Relaxed surfaces of RbGaSb4 (Pnma)

Miller indices refer to the conventional cell with roughly a = 10.6 Å, b = 4.2 Å, c = 18.1 Å. A slab's termination, or an adsorbate's site, needn't be the most stable one. Unless it was free, the lattice is the bulk crystal's, which may come from another functional.

A (001) slab (8 Ga, 8 Rb and 32 Sb atoms), relaxed in r2SCAN+rVV10 with the first 24 atoms held:
48
Lattice="8.4547 0 0 0 10.5862 0 0 0 33.9917" pbc="T T F"
Sb 1.057 6.396 13.303
Sb 5.284 6.396 13.303
Sb 3.171 4.5 13.71
Sb 7.398 4.5 13.71
Sb 3.171 9.793 13.658
Sb 7.398 9.793 13.658
Sb 1.057 1.103 14.064
Sb 5.284 1.103 14.064
Ga 1.057 7.213 15.832
Ga 5.284 7.213 15.832
Sb 3.171 8.763 16.303
Sb 7.398 8.763 16.303
Rb 3.171 1.922 16.996
Rb 7.398 1.922 16.996
Sb 1.057 4.977 17.293
Sb 5.284 4.977 17.293
Sb 3.171 5.609 19.12
Sb 7.398 5.609 19.12
Rb 1.057 8.664 19.418
Rb 5.284 8.664 19.418
Sb 1.057 1.823 20.111
Sb 5.284 1.823 20.111
Ga 3.171 3.373 20.582
Ga 7.398 3.373 20.582
Rb 5.284 2.779 8.028
Sb 3.183 10.344 8.239
Sb 7.385 10.344 8.239
Sb 5.284 10.23 10.139
Sb 1.057 10.29 10.09
Rb 3.146 7.253 10.435
Rb 7.422 7.253 10.435
Sb 3.165 3.484 11.05
Sb 7.404 3.484 11.05
Ga 5.284 1.937 11.548
Ga 1.057 1.953 11.523
Sb 3.181 9.583 22.306
Sb 7.387 9.583 22.306
Sb 1.057 5.998 22.739
Sb 1.057 0.891 22.783
Sb 5.284 0.918 22.792
Sb 5.284 6.064 22.778
Sb 3.208 4.086 23.147
Sb 7.36 4.086 23.147
Ga 3.202 8.229 24.521
Ga 7.367 8.229 24.521
Sb 1.057 7.032 25.443
Sb 5.284 6.992 25.512
Rb 1.057 3.306 25.887

A (103) slab (8 Ga, 8 Rb and 32 Sb atoms), relaxed in r2SCAN+rVV10 with the first 18 atoms held:
48
Lattice="4.2274 0 0 0 36.5501 0 0 0 26.178" pbc="T T F"
Rb 1.057 30.88 11.085
Sb 3.171 8.899 11.419
Sb 3.171 19.812 11.409
Ga 3.171 6.233 11.582
Sb 1.057 21.661 11.994
Sb 1.057 2.915 12.194
Sb 1.057 34.478 12.337
Ga 3.171 36.057 12.695
Rb 3.171 15.945 12.988
Rb 1.057 11.407 13.19
Ga 1.057 27.845 13.483
Sb 3.171 29.424 13.841
Sb 3.171 24.437 13.984
Sb 3.171 5.691 14.184
Ga 1.057 21.119 14.596
Sb 1.057 7.54 14.769
Sb 1.057 18.453 14.759
Rb 3.171 33.021 15.093
Rb 1.057 1.989 8.2
Sb 3.171 15.067 8.581
Sb 3.171 20.285 8.556
Ga 1.057 18.746 8.714
Sb 3.171 33.136 8.703
Sb 1.057 9.088 9.479
Sb 3.171 27.873 9.513
Sb 1.057 34.841 9.493
Ga 1.057 11.739 9.556
Rb 3.171 23.971 9.94
Sb 1.057 16.468 9.97
Sb 1.057 5.127 10.387
Sb 3.171 12.998 10.511
Sb 3.171 1.464 10.949
Sb 1.057 26.779 11.026
Sb 3.171 0.572 15.152
Sb 1.057 25.887 15.229
Sb 1.057 14.354 15.667
Sb 3.171 22.225 15.791
Rb 1.057 3.38 16.238
Sb 3.171 10.884 16.208
Ga 3.171 15.613 16.622
Sb 3.171 18.264 16.699
Sb 3.171 29.061 16.685
Sb 1.057 36.029 16.665
Ga 3.171 8.606 17.464
Sb 1.057 30.766 17.475
Sb 1.057 7.067 17.622
Sb 1.057 12.285 17.597
Rb 3.171 25.363 17.978

A (001) slab (4 Ga, 4 Rb and 16 Sb atoms), relaxed in r2SCAN+rVV10 with the first 12 atoms held:
24
Lattice="4.2274 0 0 0 10.5862 0 0 0 33.2986" pbc="T T F"
Sb 1.057 6.396 13.303
Sb 3.171 4.5 13.71
Sb 3.171 9.793 13.658
Sb 1.057 1.103 14.064
Ga 1.057 7.213 15.832
Sb 3.171 8.763 16.303
Rb 3.171 1.922 16.996
Sb 1.057 4.977 17.293
Sb 3.171 5.609 19.12
Rb 1.057 8.664 19.418
Sb 1.057 1.823 20.111
Ga 3.171 3.373 20.582
Rb 1.057 2.72 8.121
Sb 3.171 10.315 8.193
Sb 1.057 10.196 10.12
Rb 3.171 7.273 10.458
Sb 3.171 3.469 11.06
Ga 1.057 1.884 11.522
Sb 3.171 9.581 22.274
Sb 1.057 5.965 22.68
Sb 1.057 0.864 22.775
Sb 3.171 4.082 23.171
Ga 3.171 8.212 24.506
Sb 1.057 6.95 25.412

A (101) slab (8 Ga, 8 Rb and 32 Sb atoms), relaxed in r2SCAN+rVV10 with the first 22 atoms held:
48
Lattice="4.2274 0 0 0 20.9613 0 0 0 32.9496" pbc="T T F"
Ga 1.057 13.5 12.364
Sb 3.171 9.852 12.64
Sb 3.171 5.691 13.431
Sb 3.171 16.68 13.493
Sb 3.171 13.876 13.939
Rb 1.057 2.748 14.204
Ga 1.057 19.881 14.763
Sb 1.057 7 14.862
Sb 1.057 17.286 15.335
Rb 1.057 11.138 15.428
Sb 3.171 0.109 15.863
Sb 1.057 5.237 17.087
Rb 3.171 15.17 17.522
Sb 3.171 9.021 17.615
Sb 3.171 19.308 18.088
Ga 3.171 6.426 18.187
Rb 3.171 2.599 18.745
Sb 1.057 12.431 19.01
Sb 1.057 9.628 19.457
Sb 1.057 20.616 19.519
Sb 1.057 16.456 20.31
Ga 3.171 12.808 20.586
Sb 3.171 3.912 8.327
Sb 1.057 20.81 8.32
Rb 3.171 9.733 8.54
Ga 3.171 1.304 8.645
Sb 3.171 13.499 9.061
Rb 3.171 18.04 9.618
Sb 1.057 7.108 9.903
Sb 1.057 4.298 10.224
Sb 1.057 15.013 10.158
Sb 1.057 11.135 11.166
Sb 3.171 0.764 11.42
Ga 3.171 7.465 11.472
Sb 1.057 19.903 12.095
Sb 3.171 6.404 20.854
Sb 1.057 4.583 21.529
Ga 1.057 18.842 21.477
Sb 3.171 15.173 21.783
Sb 3.171 1.049 22.726
Sb 3.171 11.295 22.792
Sb 3.171 19.2 23.046
Rb 1.057 8.268 23.332
Sb 1.057 12.809 23.889
Ga 1.057 4.042 24.305
Rb 1.057 16.575 24.41
Sb 1.057 1.434 24.623
Sb 3.171 5.498 24.63

A (102) slab (8 Ga, 8 Rb and 32 Sb atoms), relaxed in r2SCAN+rVV10 with the first 25 atoms held:
48
Lattice="4.2274 0 0 0 27.8492 0 0 0 31.4186" pbc="T T F"
Ga 1.057 11.67 12.272
Sb 1.057 18.4 12.395
Sb 3.171 13.154 12.921
Ga 3.171 19.884 13.044
Sb 1.057 23.325 13.193
Ga 3.171 26.699 13.216
Sb 3.171 5.727 13.464
Sb 3.171 1.499 13.557
Sb 1.057 9.406 13.664
Rb 3.171 16.451 14.827
Sb 3.171 12.219 15.601
Sb 3.171 20.634 15.607
Sb 3.171 25.678 15.669
Rb 1.057 3.629 15.769
Rb 3.171 8.124 16.424
Sb 1.057 13.925 16.524
Sb 1.057 18.968 16.586
Sb 1.057 27.383 16.592
Rb 1.057 23.151 17.366
Sb 3.171 2.347 18.529
Sb 1.057 10.254 18.636
Sb 1.057 6.026 18.729
Ga 1.057 12.903 18.977
Sb 3.171 16.277 19
Ga 1.057 19.718 19.149
Rb 3.171 8.436 8.336
Sb 3.171 12.546 8.458
Sb 3.171 3.809 8.965
Sb 1.057 5.598 9.52
Rb 3.171 0.068 9.748
Sb 1.057 11.107 9.659
Rb 1.057 15.052 10.537
Sb 3.171 22.164 11.645
Sb 1.057 2.251 11.745
Sb 1.057 25.823 11.866
Ga 1.057 4.881 12.101
Sb 3.171 8.224 12.144
Sb 3.171 21.197 19.219
Sb 1.057 26.252 19.309
Ga 3.171 27.771 19.442
Sb 1.057 3.532 20.088
Ga 3.171 6.854 20.134
Sb 3.171 13.779 20.336
Sb 3.171 9.493 20.437
Sb 1.057 17.447 20.56
Rb 1.057 11.682 22.454
Sb 3.171 6.049 22.713
Sb 1.057 7.894 23.056
